Relaxed structures: La2Cu4P3

In La2Cu4P3, a fraction x of the P atoms was replaced by As. Every composition used one cell of 18 atoms with 6 of these sites, and the atoms and the lattice relaxed.

La2Cu4P3 (I-4m2), relaxed in r2SCAN:
{"group": "I-4m2", "cell": {"a": 4.044, "c": 19.64}, "sites": [["Cu", "4e", 0, 0, 0.3008], ["Cu", "4f", 0, 0.5, 0.0025], ["La", "4e", 0, 0, 0.1308], ["P", "2c", 0, 0.5, 0.25], ["P", "4e", 0, 0, 0.4205]]}

La2Cu4AsP2 (C2221), relaxed in PBEsol:
{"group": "C222_1", "cell": {"a": 5.703, "b": 19.531, "c": 5.703}, "sites": [["As", "4b", 0, 0.3301, 0.25], ["Cu", "4b", 0, 0.0524, 0.25], ["Cu", "4b", 0, 0.4548, 0.25], ["Cu", "8c", 0.2482, 0.248, 0.498], ["La", "4b", 0, 0.1179, 0.75], ["La", "4b", 0, 0.3815, 0.75], ["P", "4a", 0.2435, 0, 0.5], ["P", "4b", 0, 0.1717, 0.25]]}

La2Cu4As2P (C2221), relaxed in PBEsol:
{"group": "C222_1", "cell": {"a": 5.749, "b": 19.882, "c": 5.746}, "sites": [["As", "4a", 0.2374, 0, 0.5], ["As", "4b", 0, 0.3302, 0.25], ["Cu", "4b", 0, 0.0611, 0.25], ["Cu", "4b", 0, 0.4508, 0.25], ["Cu", "8c", 0.2496, 0.2482, 0.4987], ["La", "4b", 0, 0.1208, 0.75], ["La", "4b", 0, 0.3797, 0.75], ["P", "4b", 0, 0.1756, 0.25]]}

La4Cu8As5P (C2), relaxed in PBEsol:
{"group": "C2", "cell": {"a": 5.776, "b": 19.972, "c": 5.775, "beta": 90.2}, "sites": [["As", "2a", 0, 0.4207, 0], ["As", "2a", 0, 0.5762, 0], ["As", "2b", 0, 0.08, 0.5], ["As", "4c", 0.2429, 0.7509, 0.7463], ["Cu", "2a", 0, 0.3005, 0], ["Cu", "2a", 0, 0.6962, 0], ["Cu", "2b", 0, 0.1994, 0.5], ["Cu", "2b", 0, 0.8108, 0.5], ["Cu", "4c", 0.2432, 0.9992, 0.256], ["Cu", "4c", 0.2434, 0.9956, 0.7433], ["La", "2a", 0, 0.1305, 0], ["La", "2a", 0, 0.87, 0], ["La", "2b", 0, 0.37, 0.5], ["La", "2b", 0, 0.6301, 0.5], ["P", "2b", 0, 0.9243, 0.5]]}

La2Cu4As3 (I-4m2), relaxed in r2SCAN:
{"group": "I-4m2", "cell": {"a": 4.148, "c": 20.355}, "sites": [["As", "2c", 0, 0.5, 0.25], ["As", "4e", 0, 0, 0.4207], ["Cu", "4e", 0, 0, 0.3023], ["Cu", "4f", 0, 0.5, 0.0027], ["La", "4e", 0, 0, 0.1308]]}

La2Cu4As3 (I-4m2), relaxed in PBEsol:
{"group": "I-4m2", "cell": {"a": 4.102, "c": 20.055}, "sites": [["As", "2c", 0, 0.5, 0.25], ["As", "4e", 0, 0, 0.4217], ["Cu", "4e", 0, 0, 0.3026], ["Cu", "4f", 0, 0.5, 0.0018], ["La", "4e", 0, 0, 0.1307]]}
